Relaxed structures from a DFT study of these cases:
- SnCl4 adsorbed on amorphous Si2N2O with 1.7 NH2, 3.4 OH and 3.4 NH per nm²
- the reaction N-H* + SnCl4 → N-SnCl3* + HCl on amorphous Si2N2O with 1.7 NH2, 3.4 OH and 3.4 NH per nm²
- the reaction O-H* + SnCl4 → O-SnCl3* + HCl on amorphous Si2N2O with 1.7 NH2, 3.4 OH and 3.4 NH per nm²

They can include metastable forms and reference structures, such as a clean host or a free molecule. Learned potentials proposed many of the starting structures, and made any amorphous part.

A slab (Cl3H23N38O18Si35Sn), relaxed in r2SCAN+rVV10 with the first 43 atoms held:
118
Lattice="10.922 0 0 0.0679 10.7905 0 0 0 30" pbc="T T F"
H 0.708 9.594 6
H 10.115 7.177 6.79
N 0.896 10.101 6.853
H 7.609 5.787 6.981
H 4.85 7.588 7.139
H 3.106 3.447 7.18
H 0.412 4.178 7.151
H 6.426 8.573 7.281
H 3.903 5.499 7.486
H 7.761 3.693 7.649
O 9.733 1.228 7.785
H 4.053 0.94 7.923
N 7.094 8.241 7.956
Si 10.594 10.637 7.956
N 2.712 3.195 8.079
Si 4.576 6.609 8.206
Si 7.427 6.565 8.23
Si 10.137 7.73 8.165
N 9.49 9.339 8.226
N 7.232 0.273 8.261
Si 1.631 9.395 8.302
H 3.095 9.39 8.338
N 7.762 3.069 8.437
Si 1.142 3.917 8.402
H 6.286 0.528 8.525
Si 8.35 1.501 8.583
N 0.922 7.84 8.628
Si 3.59 1.934 8.909
Si 7.85 9.495 8.861
N 6.018 6.035 9.082
N 8.939 6.819 9.06
N 0.775 10.541 9.269
N 3.588 7.161 9.469
O 0.424 2.97 9.571
N 1.164 5.246 9.554
Si 1.85 6.815 9.665
O 4.874 2.335 9.835
O 2.588 1.441 10.069
Si 8.107 3.356 10.133
N 8.503 1.684 10.305
N 9.365 4.446 10.44
Si 9.002 6.091 10.548
Si 0.161 4.258 10.594
Si 1.458 0.44 10.609
N 7.652 9.658 10.614
Si 6.157 5.463 10.724
N 6.685 3.827 10.956
Si 3.831 7.18 11.191
Si 7.764 0.538 11.256
Si 5.563 2.565 11.293
O 10.332 6.605 11.297
N 2.1 7.257 11.348
O 2.446 10.033 11.273
N 7.52 6.309 11.373
O 4.794 5.892 11.496
N 0.434 1.042 11.889
N 6.263 1.106 11.967
Si 1.801 8.78 12.072
N 0.128 9.107 12.075
O 4.382 8.374 12.152
O 4.604 3.364 12.313
N 0.414 4.016 12.326
Si 7.959 9.215 12.325
N 8.798 10.731 12.536
Si 10.418 7.64 12.556
Si 10.466 10.616 12.684
Si 0.838 2.414 12.876
Si 7.988 6.414 13.008
N 8.815 7.91 12.974
N 2.458 2.228 13.338
N 6.638 9.342 13.429
Si 5.924 0.191 13.463
Si 3.684 3.374 13.618
Si 10.74 5.07 13.709
N 0.354 6.737 13.705
N 2.297 8.681 13.725
Si 3.972 8.981 13.672
N 8.964 5.157 13.765
N 4.312 10.688 13.77
O 3.164 4.815 14.12
N 6.812 6.432 14.225
O 10.908 2.145 14.27
O 10.726 10.472 14.309
Si 3.25 1.133 14.437
O 6.616 1.035 14.688
Si 6.432 8.093 14.686
Si 1.36 7.673 14.788
N 4.376 2.43 14.899
O 6.786 3.745 15.032
Si 7.666 5.093 14.952
N 4.766 8.206 14.955
Si 0.333 0.873 15.242
N 0.581 4.578 15.164
Si 6.013 2.348 15.442
H 4.245 7.452 15.4
N 2.017 0.682 15.534
H 0.33 3.673 15.531
Si 2.228 5.01 15.48
H 10.758 9.092 15.513
N 2.334 6.678 15.787
O 0.464 8.466 15.897
O 7.378 8.392 15.978
H 2.227 0.011 16.265
H 3.341 3.387 16.475
H 9.258 5.767 16.53
N 8.266 5.53 16.558
H 9.556 0.84 16.696
O 10.509 0.965 16.67
O 2.764 4.125 16.726
H 2.251 6.931 16.766
N 6.288 2.122 17.1
H 8.163 4.787 17.247
H 6.214 1.192 17.489
Sn 7.24 7.415 17.67
H 5.993 2.817 17.77
Cl 5.443 5.896 17.774
Cl 6.205 9.187 18.832
Cl 9.126 7.227 19.014

A slab (Cl3H23N38O18Si35Sn), relaxed in r2SCAN+rVV10 with the first 43 atoms held:
118
Lattice="10.922 0 0 0.0679 10.7905 0 0 0 30" pbc="T T F"
H 0.708 9.594 6
H 10.115 7.177 6.79
N 0.896 10.101 6.853
H 7.608 5.787 6.981
H 4.85 7.588 7.139
H 3.106 3.447 7.18
H 0.412 4.178 7.15
H 6.426 8.573 7.28
H 3.903 5.499 7.486
H 7.761 3.693 7.649
O 9.733 1.228 7.785
H 4.053 0.94 7.923
N 7.094 8.241 7.956
Si 10.594 10.637 7.956
N 2.712 3.195 8.079
Si 4.576 6.609 8.206
Si 7.427 6.565 8.23
Si 10.137 7.73 8.165
N 9.49 9.339 8.226
N 7.232 0.273 8.261
Si 1.631 9.395 8.302
H 3.095 9.39 8.338
N 7.762 3.068 8.436
Si 1.142 3.917 8.402
H 6.286 0.528 8.525
Si 8.35 1.5 8.583
N 0.922 7.84 8.628
Si 3.59 1.934 8.909
Si 7.85 9.495 8.861
N 6.018 6.035 9.082
N 8.939 6.819 9.06
N 0.775 10.541 9.269
N 3.588 7.161 9.469
O 0.424 2.97 9.571
N 1.164 5.246 9.554
Si 1.85 6.815 9.665
O 4.874 2.335 9.835
O 2.588 1.441 10.069
Si 8.107 3.356 10.133
N 8.503 1.684 10.304
N 9.365 4.446 10.44
Si 9.002 6.091 10.548
Si 0.161 4.258 10.594
Si 1.454 0.443 10.61
N 7.65 9.665 10.614
Si 6.162 5.469 10.727
N 6.688 3.831 10.952
Si 3.833 7.18 11.188
Si 7.767 0.542 11.264
Si 5.567 2.572 11.288
O 10.335 6.609 11.293
N 2.102 7.258 11.347
O 2.444 10.037 11.275
N 7.523 6.31 11.382
O 4.799 5.898 11.498
N 0.422 1.04 11.887
N 6.276 1.128 11.994
O 4.388 8.376 12.143
Si 1.799 8.78 12.069
N 0.128 9.106 12.076
O 4.58 3.388 12.264
N 0.407 4.021 12.325
Si 7.954 9.209 12.323
N 8.794 10.728 12.545
Si 10.418 7.638 12.557
Si 10.462 10.611 12.686
Si 0.817 2.42 12.868
Si 7.999 6.405 13.026
N 8.816 7.911 12.975
N 2.445 2.238 13.296
N 6.629 9.338 13.421
Si 5.931 0.184 13.47
Si 3.659 3.398 13.561
Si 10.731 5.075 13.72
N 0.361 6.742 13.707
N 2.305 8.681 13.719
Si 3.979 8.986 13.656
N 4.314 10.693 13.741
N 8.972 5.158 13.767
O 3.159 4.839 14.081
O 10.908 2.14 14.274
N 6.833 6.438 14.253
O 10.722 10.464 14.315
Si 3.25 1.143 14.377
Si 6.427 8.078 14.688
O 6.592 0.987 14.763
N 4.369 2.448 14.826
Si 1.374 7.671 14.78
O 6.867 3.658 14.856
Si 7.675 5.076 14.994
N 4.765 8.227 14.956
N 0.613 4.563 15.146
Si 0.349 0.866 15.231
Si 5.99 2.382 15.36
H 4.231 7.491 15.415
N 2.041 0.699 15.497
Si 2.243 5.015 15.455
H 10.775 9.073 15.507
H 0.305 3.714 15.591
N 2.355 6.679 15.787
O 0.506 8.481 15.904
O 7.382 8.372 15.982
H 2.258 0.007 16.205
H 3.216 3.298 16.409
H 7.291 9.235 16.399
N 8.006 5.383 16.614
O 10.572 0.952 16.682
O 2.837 4.143 16.695
H 8.268 6.332 16.847
H 2.191 6.908 16.762
H 9.764 0.463 16.866
N 5.939 2.322 17.087
H 8.464 4.713 17.213
H 5.28 3.001 17.462
Cl 8.068 10.451 18.244
Sn 7.16 1.807 18.562
Cl 9.061 3.07 18.946
Cl 5.933 1.823 20.506

A slab (Cl3H23N38O18Si35Sn), relaxed in r2SCAN+rVV10 with the first 43 atoms held:
118
Lattice="10.922 0 0 0.0679 10.7905 0 0 0 30" pbc="T T F"
H 0.708 9.594 6
H 10.115 7.177 6.79
N 0.896 10.101 6.853
H 7.608 5.787 6.981
H 4.85 7.588 7.139
H 3.106 3.447 7.18
H 0.412 4.178 7.15
H 6.426 8.573 7.28
H 3.903 5.499 7.486
H 7.761 3.693 7.649
O 9.733 1.228 7.785
H 4.053 0.94 7.923
N 7.094 8.241 7.956
Si 10.594 10.637 7.956
N 2.712 3.195 8.079
Si 4.576 6.609 8.206
Si 7.427 6.565 8.23
Si 10.137 7.73 8.165
N 9.49 9.339 8.226
N 7.232 0.273 8.261
Si 1.631 9.395 8.302
H 3.095 9.39 8.338
N 7.762 3.068 8.436
Si 1.142 3.917 8.402
H 6.286 0.528 8.525
Si 8.35 1.5 8.583
N 0.922 7.84 8.628
Si 3.59 1.934 8.909
Si 7.85 9.495 8.861
N 6.018 6.035 9.082
N 8.939 6.819 9.06
N 0.775 10.541 9.269
N 3.588 7.161 9.469
O 0.424 2.97 9.571
N 1.164 5.246 9.554
Si 1.85 6.815 9.665
O 4.874 2.335 9.835
O 2.588 1.441 10.069
Si 8.107 3.356 10.133
N 8.503 1.684 10.304
N 9.365 4.446 10.44
Si 9.002 6.091 10.548
Si 0.161 4.258 10.594
Si 1.455 0.442 10.609
N 7.65 9.665 10.615
Si 6.162 5.467 10.728
N 6.687 3.829 10.954
Si 3.832 7.178 11.188
Si 7.766 0.542 11.264
Si 5.565 2.57 11.29
O 10.334 6.611 11.292
N 2.101 7.258 11.346
O 2.446 10.036 11.272
N 7.523 6.312 11.383
O 4.797 5.895 11.498
N 0.425 1.04 11.886
N 6.272 1.122 11.995
O 4.387 8.376 12.139
Si 1.801 8.782 12.068
N 0.13 9.111 12.079
O 4.579 3.377 12.272
N 0.419 4.023 12.321
Si 7.956 9.212 12.325
N 8.793 10.73 12.545
Si 10.422 7.641 12.556
Si 10.462 10.615 12.689
Si 0.823 2.421 12.864
Si 8.007 6.414 13.022
N 8.822 7.917 12.975
N 2.446 2.233 13.312
N 6.631 9.329 13.427
Si 5.917 0.17 13.464
Si 3.667 3.384 13.578
Si 10.746 5.077 13.714
N 0.365 6.744 13.705
N 2.303 8.681 13.719
Si 3.976 8.976 13.657
N 4.303 10.683 13.744
N 8.987 5.16 13.752
O 3.18 4.83 14.096
O 10.896 2.149 14.26
N 6.849 6.436 14.258
O 10.713 10.475 14.32
Si 3.244 1.133 14.396
O 6.827 3.675 14.713
Si 6.43 8.071 14.697
O 6.572 0.963 14.765
N 4.377 2.429 14.843
Si 1.372 7.676 14.783
Si 7.679 5.05 14.947
N 4.766 8.203 14.942
N 0.619 4.566 15.146
Si 0.336 0.884 15.232
Si 6.022 2.399 15.313
H 4.228 7.478 15.414
N 2.021 0.699 15.504
H 0.347 3.68 15.541
Si 2.253 5.015 15.461
H 10.781 9.09 15.52
N 2.353 6.682 15.784
O 0.505 8.483 15.906
O 7.378 8.324 16.005
H 2.238 0.037 16.24
H 3.378 3.394 16.441
H 7.319 9.157 16.481
N 7.998 5.222 16.607
O 10.555 0.998 16.681
O 2.832 4.15 16.707
H 9.638 0.732 16.797
H 2.2 6.912 16.761
H 8.218 6.169 16.894
N 6.287 2.46 17.009
H 8.634 4.571 17.047
H 6.441 3.381 17.41
Cl 4.563 10.265 17.701
Sn 6.109 1.001 18.326
Cl 8.123 10.505 18.388
Cl 5.755 1.814 20.443

A slab (H24N38O18Si35), relaxed in r2SCAN+rVV10 with the first 43 atoms held:
115
Lattice="10.922 0 0 0.0679 10.7905 0 0 0 30" pbc="T T F"
H 0.708 9.594 6
H 10.115 7.177 6.79
N 0.896 10.101 6.853
H 7.609 5.787 6.981
H 4.85 7.588 7.139
H 3.106 3.447 7.18
H 0.412 4.178 7.151
H 6.426 8.573 7.281
H 3.903 5.499 7.486
H 7.761 3.693 7.649
O 9.733 1.228 7.785
H 4.053 0.94 7.923
N 7.094 8.241 7.956
Si 10.594 10.637 7.956
N 2.712 3.195 8.079
Si 4.576 6.609 8.206
Si 7.427 6.565 8.23
Si 10.137 7.73 8.165
N 9.49 9.339 8.226
N 7.232 0.273 8.261
Si 1.631 9.395 8.302
H 3.095 9.39 8.338
N 7.762 3.069 8.437
Si 1.142 3.917 8.402
H 6.286 0.528 8.525
Si 8.35 1.501 8.583
N 0.922 7.84 8.628
Si 3.59 1.934 8.909
Si 7.85 9.495 8.861
N 6.018 6.035 9.082
N 8.939 6.819 9.06
N 0.775 10.541 9.269
N 3.588 7.161 9.469
O 0.424 2.97 9.571
N 1.164 5.246 9.554
Si 1.85 6.815 9.665
O 4.874 2.335 9.835
O 2.588 1.441 10.069
Si 8.107 3.356 10.133
N 8.503 1.684 10.305
N 9.365 4.446 10.44
Si 9.002 6.091 10.548
Si 0.161 4.258 10.594
Si 1.458 0.439 10.61
N 7.651 9.66 10.608
Si 6.164 5.467 10.729
N 6.688 3.83 10.952
Si 3.832 7.17 11.187
Si 7.766 0.538 11.255
Si 5.568 2.569 11.286
O 10.336 6.606 11.293
N 2.102 7.252 11.348
O 2.45 10.032 11.27
N 7.523 6.311 11.392
O 4.795 5.886 11.496
N 0.432 1.037 11.892
N 6.27 1.116 11.971
O 4.391 8.363 12.141
Si 1.807 8.777 12.068
N 0.137 9.106 12.074
O 4.588 3.367 12.282
N 0.411 4.017 12.326
Si 7.958 9.208 12.312
N 8.797 10.726 12.533
Si 10.423 7.64 12.554
Si 10.463 10.609 12.682
Si 0.828 2.417 12.873
Si 8.004 6.416 13.037
N 8.824 7.918 12.971
N 2.45 2.235 13.322
Si 5.919 0.178 13.441
N 6.626 9.335 13.399
Si 3.682 3.375 13.591
Si 10.732 5.075 13.717
N 0.358 6.744 13.712
N 2.313 8.67 13.719
Si 3.989 8.971 13.655
N 4.306 10.679 13.73
N 8.974 5.158 13.765
O 3.186 4.82 14.103
O 10.916 2.132 14.28
N 6.868 6.466 14.297
O 10.706 10.455 14.313
Si 3.252 1.126 14.391
O 6.588 0.972 14.719
Si 6.452 8.112 14.698
O 6.774 3.702 14.787
Si 1.381 7.664 14.78
N 4.376 2.415 14.86
Si 7.672 5.052 14.981
N 4.781 8.223 14.959
N 0.609 4.563 15.145
Si 0.344 0.848 15.224
Si 6.029 2.369 15.358
H 4.262 7.467 15.402
N 2.035 0.632 15.491
H 0.321 3.682 15.537
Si 2.245 4.997 15.458
H 10.779 9.064 15.558
N 2.357 6.664 15.783
O 0.541 8.486 15.92
O 7.41 8.505 15.967
H 7.573 9.446 16.084
H 2.296 10.599 16.053
H 3.389 3.382 16.413
O 10.462 0.904 16.632
N 8.044 5.19 16.621
O 2.802 4.104 16.698
H 2.201 6.896 16.758
H 8.555 5.998 16.944
N 6.323 2.312 17.032
H 8.278 4.358 17.141
H 0.051 1.096 17.419
H 6.147 1.463 17.545
H 6.109 3.121 17.597

A slab (Cl3H23N38O18Si35Sn), relaxed in r2SCAN+rVV10 with the first 43 atoms held:
118
Lattice="10.922 0 0 0.0679 10.7905 0 0 0 30" pbc="T T F"
H 0.708 9.594 6
H 10.115 7.177 6.79
N 0.896 10.101 6.853
H 7.609 5.787 6.981
H 4.85 7.588 7.139
H 3.106 3.447 7.18
H 0.412 4.178 7.151
H 6.426 8.573 7.281
H 3.903 5.499 7.486
H 7.761 3.693 7.649
O 9.733 1.228 7.785
H 4.053 0.94 7.923
N 7.094 8.241 7.956
Si 10.594 10.637 7.956
N 2.712 3.195 8.079
Si 4.576 6.609 8.206
Si 7.427 6.565 8.23
Si 10.137 7.73 8.165
N 9.49 9.339 8.226
N 7.232 0.273 8.261
Si 1.631 9.395 8.302
H 3.095 9.39 8.338
N 7.762 3.069 8.437
Si 1.142 3.917 8.402
H 6.286 0.528 8.525
Si 8.35 1.501 8.583
N 0.922 7.84 8.628
Si 3.59 1.934 8.909
Si 7.85 9.495 8.861
N 6.018 6.035 9.082
N 8.939 6.819 9.06
N 0.775 10.541 9.269
N 3.588 7.161 9.469
O 0.424 2.97 9.571
N 1.164 5.246 9.554
Si 1.85 6.815 9.665
O 4.874 2.335 9.835
O 2.588 1.441 10.069
Si 8.107 3.356 10.133
N 8.503 1.684 10.305
N 9.365 4.446 10.44
Si 9.002 6.091 10.548
Si 0.161 4.258 10.594
Si 1.455 0.445 10.608
N 7.646 9.657 10.612
Si 6.164 5.465 10.732
N 6.685 3.825 10.955
Si 3.831 7.178 11.185
Si 7.757 0.539 11.256
Si 5.564 2.561 11.292
O 10.339 6.615 11.278
N 2.104 7.269 11.346
O 2.455 10.042 11.27
N 7.524 6.307 11.396
O 4.8 5.9 11.505
N 0.43 1.051 11.878
N 6.251 1.098 11.976
Si 1.795 8.795 12.064
N 0.127 9.122 12.068
O 4.394 8.367 12.156
O 4.596 3.36 12.298
N 0.446 4.024 12.311
Si 7.964 9.213 12.319
Si 10.427 7.647 12.54
N 8.793 10.733 12.533
Si 10.463 10.631 12.682
Si 0.846 2.42 12.867
Si 8.023 6.409 13.037
N 8.83 7.918 12.966
N 2.464 2.202 13.331
N 6.643 9.336 13.433
Si 5.938 0.188 13.488
Si 3.69 3.351 13.611
N 9.003 5.146 13.736
Si 10.766 5.07 13.696
N 0.367 6.744 13.684
N 2.29 8.707 13.718
Si 3.959 8.978 13.652
N 4.332 10.649 13.857
O 3.216 4.81 14.109
O 10.886 2.181 14.241
N 6.93 6.468 14.329
O 10.726 10.506 14.304
Si 3.238 1.126 14.471
H 4.519 7.017 14.594
O 6.633 1.044 14.696
Si 6.482 8.106 14.704
Si 1.347 7.679 14.773
N 4.377 2.411 14.893
O 6.736 3.771 14.902
N 4.731 7.98 14.878
Si 7.77 5.028 15.002
N 0.649 4.589 15.129
Si 0.303 0.928 15.236
Si 6.026 2.384 15.407
Si 2.268 5.045 15.464
H 10.78 9.141 15.486
N 1.979 0.737 15.555
H 0.294 3.809 15.659
N 2.35 6.71 15.745
O 0.462 8.491 15.87
O 7.221 8.706 16.017
H 2.19 0.145 16.352
H 3.374 3.434 16.489
N 8.466 5.059 16.526
H 9.501 0.975 16.657
O 10.461 1.03 16.652
O 2.862 4.222 16.727
H 9.283 5.608 16.743
H 7.219 8.138 16.796
Sn 3.653 7.559 17.038
N 6.318 2.228 17.074
H 8.107 4.545 17.312
Cl 4.132 9.836 17.432
H 6.202 1.313 17.487
Cl 5.566 6.271 17.498
H 5.981 2.939 17.708
Cl 2.5 7.221 19.041

A slab (Cl3H23N38O18Si35Sn), relaxed in r2SCAN+rVV10 with the first 43 atoms held:
118
Lattice="10.922 0 0 0.0679 10.7905 0 0 0 30" pbc="T T F"
H 0.708 9.594 6
H 10.115 7.177 6.79
N 0.896 10.101 6.853
H 7.608 5.787 6.981
H 4.85 7.588 7.139
H 3.106 3.447 7.18
H 0.412 4.178 7.15
H 6.426 8.573 7.28
H 3.903 5.499 7.486
H 7.761 3.693 7.649
O 9.733 1.228 7.785
H 4.053 0.94 7.923
N 7.094 8.241 7.956
Si 10.594 10.637 7.956
N 2.712 3.195 8.079
Si 4.576 6.609 8.206
Si 7.427 6.565 8.23
Si 10.137 7.73 8.165
N 9.49 9.339 8.226
N 7.232 0.273 8.261
Si 1.631 9.395 8.302
H 3.095 9.39 8.338
N 7.762 3.068 8.437
Si 1.142 3.917 8.402
H 6.286 0.528 8.525
Si 8.35 1.5 8.583
N 0.922 7.84 8.628
Si 3.59 1.934 8.909
Si 7.85 9.495 8.861
N 6.018 6.035 9.082
N 8.939 6.819 9.06
N 0.775 10.541 9.269
N 3.588 7.161 9.469
O 0.424 2.97 9.571
N 1.164 5.246 9.554
Si 1.85 6.815 9.665
O 4.874 2.335 9.835
O 2.588 1.441 10.069
Si 8.107 3.356 10.133
N 8.503 1.684 10.305
N 9.365 4.446 10.44
Si 9.002 6.091 10.548
Si 0.161 4.258 10.594
Si 1.456 0.443 10.607
N 7.651 9.658 10.613
Si 6.164 5.468 10.732
N 6.686 3.828 10.955
Si 3.833 7.183 11.184
Si 7.761 0.538 11.256
Si 5.567 2.563 11.29
O 10.34 6.604 11.29
N 2.103 7.261 11.346
O 2.452 10.041 11.272
N 7.524 6.31 11.395
O 4.8 5.903 11.505
N 0.429 1.045 11.878
N 6.257 1.102 11.973
O 4.384 8.388 12.133
Si 1.802 8.788 12.063
N 0.133 9.112 12.066
O 4.595 3.36 12.295
N 0.434 4.019 12.316
Si 7.967 9.215 12.323
Si 10.429 7.642 12.547
N 8.8 10.734 12.532
Si 10.467 10.62 12.678
Si 0.838 2.414 12.866
Si 8.013 6.417 13.038
N 8.833 7.918 12.969
N 2.458 2.204 13.328
N 6.65 9.345 13.431
Si 5.937 0.187 13.478
Si 3.683 3.351 13.601
N 8.989 5.149 13.741
Si 10.746 5.068 13.696
N 0.366 6.74 13.702
N 2.296 8.691 13.717
Si 3.971 8.971 13.656
N 4.33 10.657 13.838
O 3.185 4.804 14.097
O 10.89 2.158 14.249
N 6.916 6.473 14.328
O 10.73 10.478 14.303
Si 3.239 1.122 14.453
O 6.626 1.044 14.694
Si 6.453 8.114 14.707
H 4.433 7.081 14.799
Si 1.362 7.681 14.778
N 4.368 2.419 14.891
O 6.731 3.77 14.888
N 4.741 8.048 14.88
Si 7.741 5.045 14.998
N 0.612 4.57 15.134
Si 0.314 0.897 15.231
Si 6.02 2.388 15.393
Si 2.235 5.009 15.444
N 1.992 0.71 15.543
H 10.801 9.129 15.53
H 0.285 3.744 15.611
N 2.334 6.673 15.765
O 0.499 8.486 15.902
O 7.25 8.683 16.01
H 2.197 0.053 16.291
H 3.377 3.433 16.488
H 9.511 0.887 16.64
O 10.467 0.987 16.649
N 8.348 5.121 16.567
O 2.829 4.199 16.72
H 9.21 5.602 16.774
H 7.224 8.112 16.786
N 6.32 2.243 17.063
H 8.145 4.39 17.231
Sn 3.297 7.291 17.402
H 6.213 1.332 17.486
H 5.985 2.959 17.693
Cl 5.38 6.271 17.655
Cl 3.642 9.557 17.783
Cl 2.075 6.643 19.255

A slab (Cl4H24N38O18Si35Sn), relaxed in r2SCAN+rVV10 with the first 43 atoms held:
120
Lattice="10.922 0 0 0.0679 10.7905 0 0 0 30" pbc="T T F"
H 0.708 9.594 6
H 10.115 7.177 6.79
N 0.896 10.101 6.853
H 7.609 5.787 6.981
H 4.85 7.588 7.139
H 3.106 3.447 7.18
H 0.412 4.178 7.151
H 6.426 8.573 7.281
H 3.903 5.499 7.486
H 7.761 3.693 7.649
O 9.733 1.228 7.785
H 4.053 0.94 7.923
N 7.094 8.241 7.956
Si 10.594 10.637 7.956
N 2.712 3.195 8.079
Si 4.576 6.609 8.206
Si 7.427 6.565 8.23
Si 10.137 7.73 8.165
N 9.49 9.339 8.226
N 7.232 0.273 8.261
Si 1.631 9.395 8.302
H 3.095 9.39 8.338
N 7.762 3.069 8.437
Si 1.142 3.917 8.402
H 6.286 0.528 8.525
Si 8.35 1.501 8.583
N 0.922 7.84 8.628
Si 3.59 1.934 8.909
Si 7.85 9.495 8.861
N 6.018 6.035 9.082
N 8.939 6.819 9.06
N 0.775 10.541 9.269
N 3.588 7.161 9.469
O 0.424 2.97 9.571
N 1.164 5.246 9.554
Si 1.85 6.815 9.665
O 4.874 2.335 9.835
O 2.588 1.441 10.069
Si 8.107 3.356 10.133
N 8.503 1.684 10.305
N 9.365 4.446 10.44
Si 9.002 6.091 10.548
Si 0.161 4.258 10.594
Si 1.46 0.438 10.609
N 7.647 9.664 10.613
Si 6.158 5.464 10.724
N 6.683 3.828 10.958
Si 3.831 7.175 11.19
Si 7.762 0.543 11.26
Si 5.552 2.573 11.302
O 10.336 6.6 11.293
N 2.101 7.254 11.347
O 2.455 10.034 11.271
N 7.518 6.319 11.369
O 4.794 5.889 11.497
N 0.437 1.042 11.887
N 6.262 1.114 11.985
Si 1.807 8.78 12.069
N 0.135 9.108 12.05
O 4.385 8.365 12.154
O 4.587 3.375 12.321
N 0.428 4.009 12.322
Si 7.959 9.217 12.321
Si 10.429 7.646 12.545
N 8.798 10.732 12.537
Si 10.469 10.611 12.675
Si 0.843 2.407 12.883
Si 8.006 6.432 12.997
N 8.828 7.922 12.964
N 2.46 2.222 13.354
N 6.633 9.317 13.421
Si 5.918 0.16 13.456
Si 3.678 3.372 13.642
Si 10.747 5.079 13.681
N 8.984 5.161 13.705
N 0.359 6.745 13.697
N 2.3 8.672 13.724
Si 3.973 8.965 13.673
N 4.31 10.671 13.767
O 3.155 4.793 14.189
N 6.853 6.424 14.243
O 10.917 2.124 14.281
O 10.746 10.441 14.287
Si 3.251 1.118 14.44
O 6.622 0.959 14.724
O 6.875 3.644 14.735
Si 6.433 8.064 14.698
Si 1.359 7.671 14.788
N 4.409 2.399 14.88
Si 7.691 5.033 14.874
N 4.772 8.2 14.963
N 0.537 4.57 15.149
Si 0.328 0.834 15.239
Si 6.045 2.366 15.301
H 4.253 7.469 15.447
N 2.019 0.649 15.527
H 0.31 3.635 15.452
Si 2.168 4.997 15.516
H 10.722 9.052 15.57
N 2.316 6.67 15.801
O 0.486 8.467 15.913
O 7.417 8.3 15.984
H 2.29 10.739 16.231
H 7.399 9.145 16.439
N 8.256 5.199 16.537
O 10.36 0.789 16.577
H 9.232 4.912 16.642
O 2.506 4.052 16.783
H 8.222 6.19 16.805
H 2.153 6.916 16.773
N 6.408 2.388 17.037
H 3.376 4.174 17.185
Cl 5.267 5.416 17.178
H 10.403 1.445 17.281
H 7.16 1.736 17.265
H 5.621 2.129 17.632
Sn 7.111 4.269 18.299
Cl 9.126 2.959 18.618
Cl 7.832 6.157 19.512
Cl 5.773 3.242 19.958

A slab (H24N38O18Si35), relaxed in r2SCAN+rVV10 with the first 43 atoms held:
115
Lattice="10.922 0 0 0.0679 10.7905 0 0 0 30" pbc="T T F"
H 0.708 9.594 6
H 10.115 7.177 6.79
N 0.896 10.101 6.853
H 7.609 5.787 6.981
H 4.85 7.588 7.139
H 3.106 3.447 7.18
H 0.412 4.178 7.151
H 6.426 8.573 7.281
H 3.903 5.499 7.486
H 7.761 3.693 7.649
O 9.733 1.228 7.785
H 4.053 0.94 7.923
N 7.094 8.241 7.956
Si 10.594 10.637 7.956
N 2.712 3.195 8.079
Si 4.576 6.609 8.206
Si 7.427 6.565 8.23
Si 10.137 7.73 8.165
N 9.49 9.339 8.226
N 7.232 0.273 8.261
Si 1.631 9.395 8.302
H 3.095 9.39 8.338
N 7.762 3.069 8.437
Si 1.142 3.917 8.402
H 6.286 0.528 8.525
Si 8.35 1.501 8.583
N 0.922 7.84 8.628
Si 3.59 1.934 8.909
Si 7.85 9.495 8.861
N 6.018 6.035 9.082
N 8.939 6.819 9.06
N 0.775 10.541 9.269
N 3.588 7.161 9.469
O 0.424 2.97 9.571
N 1.164 5.246 9.554
Si 1.85 6.815 9.665
O 4.874 2.335 9.835
O 2.588 1.441 10.069
Si 8.107 3.356 10.133
N 8.503 1.684 10.305
N 9.365 4.446 10.44
Si 9.002 6.091 10.548
Si 0.161 4.258 10.594
Si 1.458 0.439 10.61
N 7.651 9.661 10.609
Si 6.164 5.467 10.73
N 6.688 3.83 10.952
Si 3.832 7.17 11.187
Si 7.766 0.539 11.256
Si 5.568 2.57 11.286
O 10.336 6.606 11.293
N 2.102 7.252 11.348
O 2.45 10.033 11.27
N 7.523 6.311 11.392
O 4.795 5.886 11.496
N 0.431 1.037 11.891
N 6.27 1.116 11.971
O 4.391 8.364 12.141
Si 1.807 8.777 12.068
N 0.137 9.106 12.074
O 4.587 3.367 12.281
N 0.41 4.017 12.326
Si 7.958 9.209 12.312
N 8.797 10.726 12.533
Si 10.423 7.64 12.554
Si 10.463 10.608 12.682
Si 0.827 2.417 12.872
Si 8.004 6.417 13.038
N 8.824 7.918 12.971
N 2.449 2.234 13.321
Si 5.919 0.178 13.442
N 6.626 9.336 13.399
Si 3.68 3.375 13.589
Si 10.731 5.075 13.718
N 0.358 6.744 13.712
N 2.314 8.67 13.719
Si 3.989 8.971 13.655
N 4.306 10.68 13.731
N 8.973 5.158 13.766
O 3.183 4.82 14.101
O 10.915 2.132 14.279
N 6.869 6.466 14.298
O 10.707 10.454 14.313
Si 3.251 1.126 14.39
O 6.587 0.973 14.72
Si 6.453 8.113 14.699
O 6.768 3.704 14.783
Si 1.381 7.664 14.78
N 4.373 2.416 14.859
Si 7.67 5.05 14.981
N 4.781 8.222 14.959
N 0.61 4.563 15.145
Si 0.343 0.849 15.223
Si 6.026 2.37 15.356
H 4.262 7.467 15.401
N 2.034 0.633 15.492
H 0.317 3.686 15.544
Si 2.246 4.997 15.457
H 10.782 9.066 15.557
N 2.358 6.664 15.783
O 0.541 8.486 15.92
O 7.41 8.513 15.966
H 7.594 9.453 16.057
H 2.295 10.602 16.056
H 3.383 3.376 16.406
O 10.459 0.905 16.63
N 8.043 5.179 16.62
O 2.807 4.104 16.696
H 2.203 6.896 16.757
N 6.316 2.31 17.032
H 8.567 5.972 16.956
H 8.217 4.342 17.155
H 0.048 1.094 17.419
H 6.192 1.441 17.527
H 6.042 3.091 17.609
